Relaxed structures: Pm-3m ScPt(110) on P63/mmc MoTe2(0001)

8 cells of ScPt(110) on 11 of MoTe2(0001), with [1-10] along [5-4-10]; the film is strained by +2.4% and −4.0% in the plane and +1.4% along its normal. The learned potential PET-MAD placed the film on the substrate, for up to three pairs of terminations. DFT then relaxed up to 6 Å on each side of the interface, with the rest of the substrate held and the rest of the film rigid, and the same atoms of each slab alone.

The interface (44 Mo, 40 Pt, 40 Sc and 88 Te atoms), relaxed in r2SCAN+rVV10:
212
Lattice="-1.7729 9.2123 0 -12.4104 -3.0708 0 0 0 50.4" pbc="T T F"
Te -10.642 -2.047 6.745
Te -12.415 1.024 6.745
Te -8.87 1.024 6.745
Te -5.324 1.024 6.745
Te -1.778 1.024 6.745
Te -10.642 4.094 6.745
Te -7.097 4.094 6.745
Te -3.551 4.094 6.745
Te -8.87 7.165 6.745
Te -5.324 7.165 6.745
Te -1.778 7.165 6.745
Mo -12.417 -1.023 8.535
Mo -8.872 -1.023 8.535
Mo -5.326 -1.023 8.535
Mo -10.644 2.048 8.535
Mo -7.099 2.048 8.535
Mo -3.553 2.048 8.535
Mo -12.417 5.119 8.535
Mo -8.872 5.119 8.535
Mo -5.326 5.119 8.535
Mo -1.78 5.119 8.535
Mo -3.553 8.19 8.535
Te -10.643 -2.047 10.328
Te -12.416 1.024 10.328
Te -8.87 1.023 10.328
Te -5.325 1.024 10.328
Te -1.779 1.024 10.328
Te -10.643 4.094 10.328
Te -7.098 4.094 10.328
Te -3.552 4.094 10.328
Te -8.87 7.165 10.328
Te -5.325 7.165 10.328
Te -1.779 7.165 10.328
Te -12.41 -1.024 13.806
Te -8.865 -1.024 13.806
Te -5.319 -1.024 13.806
Te -10.637 2.047 13.806
Te -7.092 2.047 13.806
Te -3.546 2.047 13.806
Te -12.41 5.118 13.806
Te -8.865 5.118 13.806
Te -5.319 5.118 13.806
Te -1.773 5.118 13.806
Te -3.546 8.189 13.806
Mo -10.637 -2.047 15.602
Mo -12.41 1.024 15.602
Mo -8.865 1.024 15.602
Mo -5.319 1.024 15.602
Mo -1.773 1.024 15.602
Mo -10.637 4.094 15.602
Mo -7.092 4.094 15.602
Mo -3.546 4.094 15.602
Mo -8.865 7.165 15.602
Mo -5.319 7.165 15.602
Mo -1.773 7.165 15.602
Te -12.41 -1.024 17.397
Te -8.865 -1.024 17.397
Te -5.319 -1.024 17.397
Te -10.637 2.047 17.397
Te -7.092 2.047 17.397
Te -3.546 2.047 17.397
Te -12.41 5.118 17.397
Te -8.865 5.118 17.397
Te -5.319 5.118 17.397
Te -1.773 5.118 17.397
Te -3.546 8.189 17.397
Te -10.637 -2.047 20.926
Te -12.41 1.024 20.926
Te -8.865 1.024 20.926
Te -5.319 1.024 20.926
Te -1.773 1.024 20.926
Te -10.637 4.094 20.926
Te -7.092 4.094 20.926
Te -3.546 4.094 20.926
Te -8.865 7.165 20.926
Te -5.319 7.165 20.926
Te -1.773 7.165 20.926
Mo -12.41 -1.024 22.721
Mo -8.865 -1.024 22.721
Mo -5.319 -1.024 22.721
Mo -10.637 2.047 22.721
Mo -7.092 2.047 22.721
Mo -3.546 2.047 22.721
Mo -12.41 5.118 22.721
Mo -8.865 5.118 22.721
Mo -5.319 5.118 22.721
Mo -1.773 5.118 22.721
Mo -3.546 8.189 22.721
Te -10.637 -2.047 24.517
Te -12.41 1.024 24.517
Te -8.865 1.024 24.517
Te -5.319 1.024 24.517
Te -1.773 1.024 24.517
Te -10.637 4.094 24.517
Te -7.092 4.094 24.517
Te -3.546 4.094 24.517
Te -8.865 7.165 24.517
Te -5.319 7.165 24.517
Te -1.773 7.165 24.517
Te -5.313 -1.02 27.949
Te -1.762 5.094 27.941
Te -12.402 -1.011 27.991
Te -8.853 -1.005 27.957
Te -10.616 2.025 27.978
Te -7.078 2.029 28.043
Te -3.542 2.054 28.026
Te -12.398 5.126 27.99
Te -8.853 5.127 27.991
Te -5.31 5.107 27.965
Te -3.542 8.197 27.971
Mo -1.782 7.106 29.735
Mo -5.337 7.157 29.741
Mo -10.594 -1.995 29.774
Mo -5.289 0.945 29.809
Mo -8.888 0.973 29.806
Mo -1.746 1.019 29.792
Mo -12.414 1.053 29.773
Mo -10.619 4.055 29.76
Mo -7.067 4.128 29.786
Mo -3.525 4.153 29.784
Mo -8.859 7.217 29.763
Te -12.411 5.118 31.493
Te -8.867 5.144 31.533
Te -3.537 8.16 31.53
Te -8.857 -1.059 31.647
Te -5.31 -1.074 31.621
Te -12.387 -1.011 31.579
Te -7.068 2.048 31.57
Te -10.641 2.059 31.623
Te -3.52 2.077 31.567
Te -5.312 5.142 31.6
Te -1.756 5.135 31.625
Sc -8.675 1.062 34.186
Sc -11.826 0.258 34.288
Sc -5.61 1.835 34.266
Sc -2.543 2.571 34.348
Sc -6.498 6.449 34.27
Sc -12.673 4.909 34.404
Sc -9.589 5.64 34.357
Sc -3.38 7.25 34.354
Pt -1.388 5.272 34.514
Pt -9.802 -1.606 34.571
Pt -6.722 -0.87 34.586
Pt -3.618 -0.102 34.616
Pt -0.515 0.681 34.618
Pt -10.701 2.905 34.558
Pt -7.596 3.763 34.624
Pt -4.506 4.565 34.578
Pt -10.22 0.694 36.577
Pt -7.164 1.443 36.594
Pt -4.104 2.186 36.633
Pt -0.95 3.006 36.619
Sc -11.358 -1.986 36.733
Sc -8.26 -1.218 36.725
Sc -5.172 -0.467 36.73
Sc -12.254 2.581 36.716
Sc -9.163 3.354 36.724
Sc -6.05 4.137 36.731
Sc -2.95 4.896 36.715
Pt -11.115 5.334 36.685
Pt -8.025 6.077 36.655
Pt -4.963 6.815 36.658
Pt -1.857 7.542 36.671
Sc -2.059 0.304 36.751
Pt -9.818 -1.615 39.038
Pt -6.716 -0.847 39.038
Pt -3.613 -0.08 39.038
Sc -11.813 0.304 39.038
Pt -0.511 0.688 39.038
Sc -8.71 1.072 39.038
Sc -5.608 1.84 39.038
Sc -2.505 2.607 39.038
Pt -10.705 2.991 39.038
Pt -7.602 3.759 39.038
Pt -4.5 4.527 39.038
Sc -12.699 4.91 39.038
Pt -1.397 5.294 39.038
Sc -9.597 5.678 39.038
Sc -6.494 6.446 39.038
Sc -3.392 7.213 39.038
Sc -11.365 -2.017 41.352
Sc -8.263 -1.249 41.352
Sc -5.16 -0.482 41.352
Sc -2.057 0.286 41.352
Pt -10.259 0.666 41.412
Pt -7.157 1.434 41.412
Pt -4.054 2.201 41.412
Sc -12.252 2.589 41.352
Pt -0.952 2.969 41.412
Sc -9.149 3.357 41.352
Sc -6.046 4.125 41.352
Sc -2.944 4.892 41.352
Pt -11.146 5.272 41.412
Pt -8.043 6.04 41.412
Pt -4.941 6.808 41.412
Pt -1.838 7.575 41.412
Pt -9.814 -1.633 43.482
Pt -6.712 -0.865 43.482
Pt -3.609 -0.098 43.482
Pt -0.507 0.67 43.482
Pt -10.701 2.973 43.482
Pt -7.598 3.741 43.482
Pt -4.496 4.508 43.482
Pt -1.393 5.276 43.482
Sc -11.807 0.288 43.717
Sc -8.705 1.055 43.717
Sc -5.602 1.823 43.717
Sc -2.5 2.591 43.717
Sc -12.694 4.894 43.717
Sc -9.591 5.661 43.717
Sc -6.489 6.429 43.717
Sc -3.386 7.197 43.717

The strained slab of Pm-3m ScPt(110) alone (40 Pt and 40 Sc atoms), relaxed in r2SCAN+rVV10:
80
Lattice="-1.7729 9.2123 0 -12.4104 -3.0708 0 0 0 22.4" pbc="T T F"
Sc -11.803 0.282 6.522
Sc -8.7 1.049 6.522
Sc -5.597 1.817 6.521
Sc -2.495 2.585 6.521
Sc -12.689 4.887 6.521
Sc -9.586 5.656 6.522
Sc -6.484 6.423 6.521
Sc -3.381 7.191 6.521
Pt -3.603 -0.104 6.75
Pt -4.49 4.503 6.75
Pt -1.387 5.27 6.75
Pt -9.809 -1.64 6.751
Pt -6.705 -0.871 6.751
Pt -0.501 0.664 6.75
Pt -10.695 2.967 6.751
Pt -7.592 3.734 6.751
Pt -10.256 0.667 8.828
Pt -7.152 1.437 8.828
Pt -4.05 2.204 8.828
Pt -0.948 2.97 8.827
Pt -11.142 5.274 8.826
Pt -8.039 6.043 8.83
Pt -4.936 6.809 8.826
Pt -1.834 7.577 8.83
Sc -11.362 -2.013 8.894
Sc -8.259 -1.245 8.895
Sc -5.156 -0.477 8.894
Sc -2.054 0.29 8.894
Sc -12.248 2.594 8.895
Sc -9.145 3.361 8.895
Sc -6.042 4.129 8.895
Sc -2.94 4.897 8.894
Pt -9.817 -1.6 11.203
Pt -6.714 -0.832 11.203
Pt -3.611 -0.064 11.203
Sc -11.811 0.319 11.203
Pt -0.509 0.703 11.203
Sc -8.709 1.087 11.203
Sc -5.606 1.855 11.203
Sc -2.503 2.623 11.203
Pt -10.703 3.006 11.203
Pt -7.6 3.774 11.203
Pt -4.498 4.542 11.203
Sc -12.698 4.926 11.203
Pt -1.395 5.309 11.203
Sc -9.595 5.693 11.203
Sc -6.492 6.461 11.203
Sc -3.39 7.229 11.203
Sc -11.363 -2.002 13.518
Sc -8.261 -1.234 13.518
Sc -5.158 -0.467 13.518
Sc -2.056 0.301 13.518
Sc -12.25 2.604 13.518
Sc -9.147 3.372 13.518
Sc -6.045 4.14 13.518
Sc -2.942 4.907 13.518
Pt -10.258 0.681 13.577
Pt -7.155 1.449 13.577
Pt -4.052 2.217 13.577
Pt -0.95 2.984 13.577
Pt -11.144 5.287 13.577
Pt -8.041 6.055 13.577
Pt -4.939 6.823 13.577
Pt -1.836 7.59 13.577
Pt -9.813 -1.618 15.647
Pt -6.71 -0.85 15.647
Pt -3.607 -0.082 15.647
Pt -0.505 0.685 15.647
Pt -10.699 2.988 15.647
Pt -7.596 3.756 15.647
Pt -4.494 4.524 15.647
Pt -1.391 5.291 15.647
Sc -11.806 0.303 15.883
Sc -8.703 1.071 15.883
Sc -5.6 1.838 15.883
Sc -2.498 2.606 15.883
Sc -12.692 4.909 15.883
Sc -9.589 5.677 15.883
Sc -6.487 6.444 15.883
Sc -3.384 7.212 15.883
